Relaxed structures from a DFT study of Mn on Ru's site at the top of the slip by 1/3[1-100] on (0001) in Ru (P63/mmc)

They can include metastable forms and reference structures, such as a clean host or a free molecule. Learned potentials proposed many of the starting structures, and made any amorphous part.

A guest at one site (MnRu119, net moment 2.3 μB), relaxed in r2SCAN with the slip held:
120
Lattice="8.1128 -4.6839 0 0 9.3679 0 0 0.8743 21.4274" pbc="T T T"
Ru 5.409 -1.562 0.994
Mn 1.352 0.781 0.994
Ru 4.06 0.776 0.994
Ru 6.761 0.781 0.994
Ru 0.003 3.128 0.994
Ru 2.701 3.128 0.994
Ru 5.408 3.122 0.994
Ru 8.108 3.122 0.994
Ru 1.352 5.466 0.995
Ru 4.056 5.464 0.994
Ru 6.757 5.46 0.994
Ru 2.709 7.806 0.994
Ru 4.051 -0.777 3.136
Ru 6.759 -0.781 3.139
Ru 5.409 1.562 3.14
Ru 1.352 3.9 3.137
Ru 4.058 3.903 3.139
Ru 6.766 3.907 3.136
Ru 0 6.245 3.141
Ru 2.705 6.245 3.141
Ru 5.408 6.246 3.14
Ru 0.004 1.559 3.152
Ru 2.7 1.559 3.152
Ru 1.352 8.589 3.152
Ru 5.408 -1.56 5.254
Ru 1.352 0.78 5.256
Ru 4.055 0.779 5.262
Ru 6.761 0.779 5.259
Ru 0 3.126 5.26
Ru 2.704 3.126 5.26
Ru 5.409 3.124 5.254
Ru 8.11 3.121 5.263
Ru 1.352 5.466 5.253
Ru 4.057 5.463 5.259
Ru 6.762 5.463 5.262
Ru 2.707 7.805 5.263
Ru 8.111 -3.118 7.364
Ru 4.053 -0.779 7.36
Ru 6.76 -0.781 7.362
Ru 2.706 1.566 7.364
Ru 5.41 1.56 7.362
Ru 1.352 3.902 7.354
Ru 4.057 3.902 7.362
Ru 6.765 3.905 7.36
Ru 0 6.242 7.364
Ru 2.704 6.242 7.364
Ru 5.407 6.244 7.362
Ru 1.352 8.586 7.364
Ru 6.76 -3.03 9.665
Ru 2.704 -0.686 9.668
Ru 5.409 -0.687 9.665
Ru 1.352 1.65 9.667
Ru 4.057 1.654 9.665
Ru 6.761 1.656 9.667
Ru 0 3.997 9.664
Ru 2.704 3.997 9.664
Ru 5.408 3.997 9.665
Ru 1.352 6.341 9.666
Ru 4.056 6.34 9.667
Ru 0 8.681 9.668
Ru 5.409 -2.248 11.77
Ru 1.352 0.093 11.77
Ru 4.056 0.094 11.77
Ru 6.762 0.093 11.769
Ru 0.001 2.436 11.767
Ru 2.703 2.436 11.767
Ru 5.408 2.436 11.77
Ru 1.352 4.778 11.769
Ru 4.055 4.777 11.769
Ru 6.761 4.778 11.77
Ru 0 7.12 11.771
Ru 2.705 7.12 11.771
Ru 6.762 -3.03 13.886
Ru 2.705 -0.686 13.886
Ru 5.408 -0.686 13.887
Ru 1.352 1.656 13.896
Ru 4.055 1.654 13.886
Ru 6.76 1.655 13.888
Ru 0.001 3.997 13.886
Ru 2.703 3.997 13.886
Ru 5.409 3.998 13.887
Ru 1.352 6.338 13.887
Ru 4.057 6.339 13.888
Ru 0 8.682 13.886
Ru 5.408 -2.249 16.032
Ru 1.352 0.093 16.032
Ru 4.056 0.094 16.038
Ru 6.761 0.094 16.032
Ru 0 2.436 16.033
Ru 2.704 2.436 16.033
Ru 5.409 2.435 16.032
Ru 1.352 4.778 16.036
Ru 4.057 4.778 16.032
Ru 6.762 4.778 16.038
Ru -0.001 7.119 16.032
Ru 2.705 7.119 16.032
Ru 6.76 -3.031 18.161
Ru 2.707 -0.687 18.162
Ru 5.408 -0.687 18.169
Ru 1.352 1.655 18.174
Ru 4.057 1.653 18.161
Ru 6.761 1.655 18.166
Ru 0.001 3.999 18.161
Ru 2.703 3.999 18.161
Ru 5.409 3.997 18.169
Ru 8.11 3.997 18.162
Ru 1.352 6.339 18.169
Ru 4.057 6.339 18.166
Ru 5.408 -2.247 20.288
Ru 1.352 0.097 20.277
Ru 4.052 0.096 20.295
Ru 6.759 0.093 20.288
Ru 0.004 2.434 20.278
Ru 2.701 2.434 20.278
Ru 5.409 2.437 20.288
Ru 1.352 4.774 20.292
Ru 4.058 4.777 20.288
Ru 6.765 4.78 20.295
Ru 0.001 7.118 20.287
Ru 2.703 7.118 20.287

A guest at one site (MnRu119, net moment 2.6 μB), relaxed in r2SCAN with the slip held:
120
Lattice="8.1128 -4.6839 0 0 9.3679 0 0 0.8743 21.4274" pbc="T T T"
Ru 5.409 -1.562 0.991
Ru 1.352 0.779 0.996
Ru 4.056 0.779 0.996
Ru 6.762 0.781 0.992
Ru 0 3.123 1.002
Ru 2.704 3.123 0.988
Ru 5.408 3.123 1.002
Ru 1.351 5.466 0.994
Ru 4.058 5.466 0.994
Ru 6.759 5.465 0.992
Ru 0 7.806 0.991
Ru 2.704 7.808 0.998
Ru 4.054 -0.781 3.137
Ru 6.763 -0.783 3.144
Ru 0.001 1.562 3.13
Ru 2.704 1.562 3.148
Ru 5.408 1.562 3.13
Ru 1.351 3.903 3.132
Ru 4.058 3.903 3.132
Ru 6.759 3.901 3.144
Ru 0 6.246 3.139
Ru 2.704 6.248 3.142
Ru 5.409 6.246 3.139
Ru 1.354 8.587 3.137
Ru 2.704 3.125 5.239
Ru 5.408 -1.562 5.254
Ru 1.358 0.785 5.26
Ru 4.051 0.785 5.26
Ru 6.76 0.777 5.251
Ru 0.011 3.118 5.268
Ru 5.398 3.118 5.268
Ru 1.351 5.464 5.254
Ru 4.057 5.464 5.254
Ru 6.761 5.461 5.251
Ru 0 7.806 5.254
Ru 2.704 7.813 5.265
Ru 8.109 1.559 7.35
Ru 5.412 6.243 7.35
Ru 8.079 -3.123 7.356
Ru 4.065 -0.789 7.379
Ru 6.761 -0.782 7.36
Mn 2.704 1.546 7.411
Ru 5.442 1.561 7.356
Ru 1.341 3.923 7.374
Ru 4.068 3.923 7.374
Ru 6.76 3.902 7.36
Ru 2.704 6.244 7.354
Ru 1.343 8.579 7.379
Ru 6.757 -3.026 9.669
Ru 2.704 -0.689 9.662
Ru 5.411 -0.684 9.671
Ru 8.111 -0.691 9.667
Ru 1.338 1.658 9.669
Ru 4.071 1.658 9.669
Ru 6.764 1.658 9.669
Ru 2.704 3.981 9.65
Ru 5.41 3.993 9.667
Ru 8.111 4 9.671
Ru 1.349 6.342 9.661
Ru 4.059 6.342 9.661
Ru 5.407 -2.248 11.771
Ru 1.354 0.093 11.772
Ru 4.055 0.093 11.772
Ru 6.761 0.093 11.774
Ru 0.002 2.436 11.767
Ru 2.704 2.436 11.764
Ru 5.406 2.436 11.767
Ru 1.354 4.779 11.766
Ru 4.054 4.779 11.766
Ru 6.76 4.777 11.774
Ru 0.001 7.12 11.771
Ru 2.704 7.121 11.765
Ru 6.76 -3.028 13.887
Ru 2.704 -0.688 13.89
Ru 5.408 -0.687 13.886
Ru 1.354 1.655 13.89
Ru 4.054 1.655 13.89
Ru 6.761 1.656 13.887
Ru 0.002 3.998 13.887
Ru 2.704 3.995 13.883
Ru 5.407 3.998 13.887
Ru 1.353 6.339 13.887
Ru 4.056 6.339 13.887
Ru 0.001 8.681 13.886
Ru 5.409 -2.248 16.034
Ru 1.352 0.093 16.034
Ru 4.057 0.093 16.034
Ru 6.761 0.093 16.033
Ru 0 2.436 16.03
Ru 2.704 2.437 16.036
Ru 5.409 2.436 16.03
Ru 1.351 4.777 16.034
Ru 4.057 4.777 16.034
Ru 6.761 4.777 16.033
Ru 0 7.12 16.034
Ru 2.704 7.12 16.033
Ru 6.761 -3.029 18.166
Ru 2.704 -0.686 18.167
Ru 5.408 -0.687 18.165
Ru 1.353 1.655 18.164
Ru 4.056 1.655 18.164
Ru 6.76 1.655 18.166
Ru 0 3.996 18.167
Ru 2.704 3.998 18.159
Ru 5.408 3.996 18.167
Ru 1.351 6.339 18.166
Ru 4.057 6.339 18.166
Ru 0 8.681 18.165
Ru 5.409 -2.248 20.288
Ru 1.353 0.093 20.288
Ru 4.056 0.093 20.288
Ru 6.762 0.093 20.289
Ru 0.002 2.437 20.285
Ru 2.704 2.437 20.3
Ru 5.407 2.437 20.285
Ru 1.352 4.776 20.287
Ru 4.056 4.776 20.287
Ru 6.759 4.777 20.289
Ru 0 7.12 20.288
Ru 2.704 7.121 20.286

A guest at one site (MnRu119, net moment 1.5 μB), relaxed in r2SCAN with the slip held:
120
Lattice="8.1128 -4.6839 0 0 9.3679 0 0 0.8743 21.4274" pbc="T T T"
Ru 5.408 -1.561 0.997
Ru 1.352 0.78 1.007
Ru 4.059 0.78 0.99
Ru 6.76 0.78 0.995
Ru 0 3.125 0.992
Ru 2.704 3.125 0.992
Ru 5.409 3.123 0.997
Ru 8.11 3.121 0.99
Ru 1.352 5.464 0.998
Ru 4.057 5.464 0.995
Ru 6.758 5.463 0.99
Ru 2.708 7.805 0.99
Ru 4.053 -0.779 3.143
Ru 6.761 -0.78 3.141
Ru 0.005 1.558 3.126
Ru 2.699 1.558 3.126
Ru 5.408 1.561 3.141
Ru 1.352 3.901 3.144
Ru 4.057 3.904 3.141
Ru 6.764 3.905 3.143
Ru 0 6.245 3.14
Ru 2.704 6.245 3.14
Ru 5.41 6.245 3.141
Ru 1.352 8.592 3.122
Ru 5.41 -1.562 5.256
Mn 1.352 0.788 5.278
Ru 4.048 0.774 5.259
Ru 6.761 0.781 5.258
Ru 0.005 3.122 5.26
Ru 2.7 3.122 5.26
Ru 5.408 3.122 5.256
Ru 1.352 5.465 5.258
Ru 4.056 5.465 5.258
Ru 6.769 5.458 5.259
Ru 0 7.81 5.258
Ru 2.704 7.81 5.258
Ru 8.106 -3.127 7.376
Ru 4.056 -0.784 7.357
Ru 6.762 -0.779 7.358
Ru 2.711 1.557 7.376
Ru 5.407 1.559 7.359
Ru 1.352 3.903 7.358
Ru 4.055 3.905 7.358
Ru 6.761 3.9 7.357
Ru 0.002 6.247 7.363
Ru 2.702 6.247 7.363
Ru 5.41 6.243 7.359
Ru 1.352 8.601 7.366
Ru 6.764 -3.027 9.661
Ru 2.708 -0.686 9.669
Ru 5.408 -0.686 9.664
Ru 1.352 1.648 9.664
Ru 4.053 1.657 9.661
Ru 6.761 1.654 9.667
Ru 0.001 3.998 9.667
Ru 2.703 3.998 9.667
Ru 5.409 3.998 9.664
Ru 8.109 3.997 9.669
Ru 1.352 6.338 9.666
Ru 4.057 6.338 9.667
Ru 5.408 -2.248 11.77
Ru 1.352 0.094 11.769
Ru 4.056 0.095 11.768
Ru 6.761 0.093 11.767
Ru 0.001 2.436 11.771
Ru 2.703 2.436 11.771
Ru 5.409 2.436 11.77
Ru 1.352 4.778 11.769
Ru 4.056 4.777 11.767
Ru 6.761 4.779 11.768
Ru -0.001 7.119 11.77
Ru 2.705 7.119 11.77
Ru 6.761 -3.029 13.886
Ru 2.705 -0.687 13.888
Ru 5.408 -0.686 13.887
Ru 1.352 1.653 13.89
Ru 4.056 1.655 13.886
Ru 6.76 1.655 13.888
Ru 0 3.997 13.888
Ru 2.704 3.997 13.888
Ru 5.409 3.998 13.887
Ru 1.352 6.339 13.888
Ru 4.057 6.339 13.888
Ru 0 8.681 13.888
Ru 5.409 -2.249 16.034
Ru 1.352 0.093 16.031
Ru 4.056 0.094 16.034
Ru 6.761 0.094 16.032
Ru 0 2.436 16.031
Ru 2.704 2.436 16.031
Ru 5.408 2.435 16.034
Ru 8.112 2.436 16.034
Ru 1.352 4.778 16.034
Ru 4.056 4.778 16.032
Ru 6.761 4.778 16.034
Ru 2.705 7.12 16.034
Ru 6.763 -3.03 18.164
Ru 2.704 -0.686 18.165
Ru 5.408 -0.686 18.167
Ru 1.352 1.655 18.171
Ru 4.054 1.654 18.164
Ru 6.76 1.655 18.167
Ru 0.001 3.997 18.164
Ru 2.704 3.997 18.164
Ru 5.409 3.998 18.167
Ru 1.352 6.338 18.166
Ru 4.057 6.339 18.167
Ru 0 8.682 18.165
Ru 5.408 -2.249 20.288
Ru 1.352 0.094 20.29
Ru 4.055 0.094 20.293
Ru 6.761 0.094 20.287
Ru 0.001 2.436 20.291
Ru 2.704 2.436 20.291
Ru 5.409 2.435 20.288
Ru 1.352 4.777 20.294
Ru 4.056 4.778 20.287
Ru 6.762 4.778 20.293
Ru -0.001 7.119 20.287
Ru 2.705 7.119 20.287

A guest at one site (MnRu119, net moment 1.6 μB), relaxed in r2SCAN with the slip held:
120
Lattice="8.1128 -4.6839 0 0 9.3679 0 0 0.8743 21.4274" pbc="T T T"
Ru 5.41 -1.561 0.994
Ru 1.356 0.783 0.984
Ru 4.052 0.783 0.984
Ru 6.761 0.78 0.993
Ru 0.002 3.121 0.999
Ru 2.704 3.117 0.988
Ru 5.406 3.121 0.999
Ru 8.112 3.123 0.994
Ru 1.353 5.466 0.993
Ru 4.056 5.466 0.993
Ru 6.76 5.464 0.993
Ru 2.704 7.809 0.997
Ru 8.11 -3.118 3.139
Ru 4.054 -0.784 3.139
Ru 6.76 -0.78 3.14
Mn 2.704 1.56 3.136
Ru 5.411 1.566 3.139
Ru 1.347 3.903 3.138
Ru 4.061 3.903 3.138
Ru 6.762 3.904 3.14
Ru 0 6.245 3.14
Ru 2.704 6.244 3.139
Ru 5.408 6.245 3.14
Ru 1.355 8.584 3.139
Ru 5.41 -1.561 5.259
Ru 1.36 0.784 5.265
Ru 4.049 0.784 5.265
Ru 6.761 0.778 5.259
Ru 0.003 3.122 5.254
Ru 2.704 3.114 5.264
Ru 5.406 3.122 5.254
Ru 8.111 3.123 5.259
Ru 1.354 5.467 5.258
Ru 4.055 5.467 5.258
Ru 6.761 5.462 5.259
Ru 2.704 7.809 5.254
Ru 8.109 -3.124 7.365
Ru 4.058 -0.781 7.366
Ru 6.761 -0.784 7.358
Ru 2.704 1.565 7.355
Ru 5.413 1.56 7.365
Ru 1.352 3.906 7.364
Ru 4.056 3.906 7.364
Ru 6.76 3.9 7.358
Ru 0 6.244 7.362
Ru 2.704 6.247 7.358
Ru 5.409 6.244 7.362
Ru 1.351 8.587 7.366
Ru 6.76 -3.028 9.667
Ru 2.704 -0.689 9.666
Ru 5.41 -0.685 9.666
Ru 1.353 1.654 9.667
Ru 4.056 1.654 9.667
Ru 6.762 1.656 9.667
Ru 0.001 3.996 9.666
Ru 2.704 3.994 9.663
Ru 5.407 3.996 9.666
Ru 8.112 3.999 9.666
Ru 1.352 6.34 9.665
Ru 4.057 6.34 9.665
Ru 5.408 -2.248 11.77
Ru 1.353 0.093 11.77
Ru 4.056 0.093 11.77
Ru 6.761 0.094 11.771
Ru 0.001 2.436 11.769
Ru 2.704 2.436 11.77
Ru 5.408 2.436 11.769
Ru 1.352 4.778 11.769
Ru 4.056 4.778 11.769
Ru 6.76 4.778 11.771
Ru 0 7.12 11.77
Ru 2.704 7.12 11.77
Ru 6.761 -3.029 13.888
Ru 2.704 -0.687 13.889
Ru 5.408 -0.687 13.888
Ru 1.353 1.655 13.887
Ru 4.056 1.655 13.887
Ru 6.76 1.655 13.888
Ru 0.001 3.997 13.888
Ru 2.704 3.997 13.886
Ru 5.408 3.997 13.888
Ru 1.352 6.339 13.888
Ru 4.057 6.339 13.888
Ru 0 8.681 13.888
Ru 5.409 -2.248 16.034
Ru 1.352 0.094 16.032
Ru 4.056 0.094 16.032
Ru 6.761 0.093 16.034
Ru 0.001 2.436 16.032
Ru 2.704 2.436 16.04
Ru 5.408 2.436 16.032
Ru 1.352 4.777 16.031
Ru 4.056 4.777 16.031
Ru 6.76 4.777 16.034
Ru 0 7.12 16.034
Ru 2.704 7.12 16.033
Ru 6.761 -3.029 18.165
Ru 2.704 -0.686 18.169
Ru 5.408 -0.687 18.166
Ru 1.352 1.655 18.166
Ru 4.056 1.655 18.166
Ru 6.761 1.655 18.165
Ru 0.002 3.996 18.169
Ru 2.704 3.997 18.166
Ru 5.407 3.996 18.169
Ru 1.352 6.339 18.165
Ru 4.057 6.339 18.165
Ru 0 8.681 18.166
Ru 5.409 -2.248 20.288
Ru 8.112 -2.247 20.286
Ru 1.353 0.092 20.287
Ru 4.056 0.092 20.287
Ru 6.761 0.093 20.292
Ru 2.704 2.436 20.299
Ru 5.41 2.437 20.286
Ru 1.351 4.778 20.286
Ru 4.058 4.778 20.286
Ru 6.76 4.777 20.292
Ru 0 7.12 20.288
Ru 2.704 7.12 20.291

A guest at one site (MnRu119, net moment 1.9 μB), relaxed in r2SCAN with the slip held:
120
Lattice="8.1128 -4.6839 0 0 9.3679 0 0 0.8743 21.4274" pbc="T T T"
Ru 5.408 -1.56 0.991
Ru 1.352 0.78 0.984
Ru 4.058 0.779 0.999
Ru 6.76 0.78 0.994
Ru 0 3.126 0.997
Ru 2.704 3.126 0.997
Ru 5.41 3.124 0.991
Ru 8.11 3.121 0.998
Ru 1.352 5.464 0.991
Ru 4.057 5.464 0.994
Ru 6.759 5.463 0.999
Ru 2.707 7.805 0.998
Ru 4.055 -0.78 3.137
Ru 6.761 -0.779 3.141
Ru 0 1.562 3.139
Ru 2.704 1.562 3.139
Ru 5.409 1.561 3.142
Ru 8.112 1.561 3.14
Ru 1.352 3.902 3.136
Ru 4.057 3.904 3.141
Ru 6.763 3.903 3.137
Ru 2.705 6.245 3.14
Ru 5.408 6.245 3.142
Ru 1.352 8.587 3.14
Ru 5.408 -1.56 5.257
Ru 1.352 0.782 5.254
Ru 4.054 0.779 5.26
Ru 6.76 0.781 5.257
Ru 0 3.123 5.258
Ru 2.705 3.123 5.258
Ru 5.409 3.124 5.257
Ru 1.352 5.464 5.258
Ru 4.057 5.465 5.257
Ru 6.763 5.463 5.26
Ru 0.001 7.806 5.261
Ru 2.703 7.806 5.261
Ru 8.109 -3.12 7.364
Ru 4.056 -0.783 7.362
Ru 6.761 -0.779 7.361
Ru 2.708 1.564 7.364
Ru 5.406 1.561 7.362
Ru 1.352 3.902 7.359
Ru 4.056 3.905 7.361
Ru 6.761 3.901 7.362
Ru 0.002 6.243 7.362
Ru 2.702 6.243 7.362
Ru 5.411 6.245 7.362
Ru 1.352 8.591 7.366
Ru 6.761 -3.03 9.664
Ru 2.704 -0.686 9.665
Ru 5.408 -0.685 9.666
Ru 1.352 1.651 9.671
Ru 4.057 1.654 9.664
Ru 6.761 1.656 9.667
Ru 0.001 3.996 9.662
Ru 2.703 3.996 9.662
Ru 5.409 3.999 9.666
Ru 1.352 6.34 9.666
Ru 4.056 6.339 9.667
Ru 0 8.682 9.665
Ru 5.409 -2.248 11.769
Ru 1.352 0.092 11.772
Ru 4.056 0.095 11.772
Ru 6.761 0.093 11.768
Ru 0.001 2.435 11.77
Ru 2.703 2.435 11.77
Ru 5.409 2.436 11.769
Ru 1.352 4.778 11.771
Ru 4.056 4.777 11.768
Ru 6.761 4.778 11.772
Ru 0 7.119 11.77
Ru 2.705 7.119 11.77
Ru 6.759 -3.03 13.884
Ru 2.708 -0.687 13.885
Ru 5.408 -0.686 13.891
Ru 1.352 1.654 13.898
Ru 4.058 1.653 13.884
Ru 6.76 1.654 13.886
Ru 0.001 4 13.883
Ru 2.703 4 13.883
Ru 5.409 3.998 13.891
Ru 8.109 3.997 13.885
Ru 1.352 6.338 13.891
Ru 4.057 6.338 13.886
Ru 5.409 -2.248 16.033
Ru 1.352 0.097 16.022
Ru 4.054 0.095 16.038
Ru 6.76 0.094 16.034
Ru 0.003 2.433 16.021
Ru 2.701 2.433 16.021
Ru 5.408 2.436 16.033
Ru 1.352 4.776 16.037
Ru 4.057 4.778 16.034
Ru 6.763 4.779 16.038
Ru 0 7.119 16.033
Ru 2.704 7.119 16.033
Ru 6.761 -3.033 18.166
Ru 2.707 -0.685 18.166
Ru 5.409 -0.688 18.166
Mn 1.352 1.655 18.161
Ru 4.056 1.651 18.166
Ru 6.761 1.655 18.166
Ru 0.004 3.998 18.165
Ru 2.7 3.998 18.165
Ru 5.408 3.996 18.166
Ru 8.11 3.999 18.166
Ru 1.352 6.34 18.167
Ru 4.056 6.339 18.166
Ru 5.408 -2.247 20.289
Ru 1.352 0.099 20.3
Ru 4.054 0.096 20.285
Ru 6.76 0.094 20.288
Ru 0.005 2.433 20.301
Ru 2.699 2.433 20.301
Ru 5.409 2.436 20.289
Ru 1.352 4.775 20.284
Ru 4.057 4.778 20.288
Ru 6.764 4.78 20.285
Ru 0 7.118 20.289
Ru 2.704 7.118 20.289
